Relaxed surfaces of Hg2CdTeSe2 (Cmc21)

Miller indices refer to the conventional cell with roughly a = 13.5 Å, b = 7.8 Å, c = 7.4 Å. A slab's termination, or an adsorbate's site, needn't be the most stable one. Unless it was free, the lattice is the bulk crystal's, which may come from another functional.

A (100) slab with Hg10Se8 beyond the crystal's formula (4 Cd, 18 Hg, 16 Se and 4 Te atoms), relaxed in r2SCAN+rVV10:
42
Lattice="7.6582 0 0 0 14.5393 0 0 0 32.1628" pbc="T T F"
Hg 4.985 1.381 10.302
Se 1.446 0.911 11.519
Se 6.374 11.824 11.516
Se 6.373 4.535 11.551
Se 1.403 8.182 11.554
Hg 6.87 14.284 12.168
Hg 0.888 3.326 12.259
Hg 6.904 6.959 12.292
Hg 0.87 10.609 12.272
Hg 2.586 0 13.721
Hg 5.225 3.587 13.749
Hg 2.576 7.251 13.734
Hg 5.222 10.92 13.714
Se 2.667 4.55 13.808
Se 5.126 8.208 13.813
Se 2.659 11.837 13.807
Se 5.158 0.903 13.866
Cd 6.347 0.142 16.081
Te 1.397 0.988 16.081
Cd 1.515 3.843 16.081
Te 6.43 4.628 16.081
Cd 6.267 7.482 16.081
Te 1.364 8.239 16.081
Cd 1.544 11.086 16.081
Te 6.449 11.846 16.081
Se 5.158 0.903 18.297
Se 5.126 8.208 18.35
Hg 2.586 0 18.442
Hg 5.225 3.587 18.414
Se 2.667 4.55 18.355
Hg 2.576 7.251 18.429
Hg 5.222 10.92 18.449
Se 2.659 11.837 18.355
Hg 0.888 3.326 19.904
Hg 6.904 6.959 19.871
Hg 0.87 10.609 19.891
Hg 6.87 14.284 19.995
Se 1.446 0.911 20.644
Se 6.373 4.535 20.612
Se 1.403 8.182 20.609
Se 6.374 11.824 20.647
Hg 4.985 1.381 21.86

A (313) slab (10 Cd, 20 Hg, 20 Se and 10 Te atoms), relaxed in r2SCAN+rVV10 with the first 24 atoms held:
60
Lattice="13.2611 0 0 6.6205 13.587 0 0 0 25.171" pbc="T T F"
Cd 11.18 4.802 11.135
Hg 15.467 5.032 11.231
Hg 6.569 4.948 11.284
Te 17.68 9.606 11.432
Se 8.834 9.673 11.449
Cd 15.335 11.184 11.396
Se 13.216 9.616 11.485
Hg 11.048 11.172 11.645
Hg 6.685 11.256 11.592
Te 2.208 2.276 11.771
Se 6.672 2.32 11.804
Se 11.054 2.263 11.839
Cd 4.553 1.569 13.182
Hg 13.203 1.716 13.332
Hg 8.84 1.8 13.278
Cd 8.708 7.951 13.443
Se 6.589 6.384 13.532
Te 11.053 6.373 13.479
Se 15.468 6.44 13.497
Hg 13.319 8.023 13.639
Hg 4.421 7.939 13.692
Te 15.463 12.631 13.819
Se 11.047 12.618 13.887
Se 6.665 12.675 13.851
Se 6.757 8.461 7.71
Hg 6.614 10.8 8.405
Te 11.062 12.445 9.074
Se 15.262 12.642 9.148
Se 6.422 13.05 9.399
Te 8.843 5.091 9.508
Se 13.32 5.168 9.522
Cd 5.015 7.656 9.52
Se 4.395 5.208 9.701
Hg 8.55 7.734 9.757
Cd 2.251 0.219 9.958
Hg 6.47 0.381 10.107
Hg 10.27 0.533 10.252
Hg 13.187 7.477 10.268
Hg 6.866 4.25 15.153
Cd 17.776 11.892 15.315
Se 9.198 3.308 15.422
Hg 8.853 11.849 15.436
Te 4.358 3.276 15.477
Hg 13.132 11.846 15.487
Se 13.426 3.123 15.565
Cd 15.343 5.035 15.77
Se 4.877 9.337 15.869
Se 13.471 9.317 15.937
Te 8.63 9.212 15.951
Hg 11.766 4.744 16.587
Cd 11.179 8.254 16.611
Cd 8.784 1.142 16.794
Hg 4.477 0.98 17.035
Hg 16.24 8.156 16.993
Hg 13.34 0.894 17.095
Se 13.325 13.429 17.616
Se 8.932 13.346 17.663
Te 17.605 13.318 17.759
Se 10.399 6.209 17.955
Te 14.874 6.247 18.157
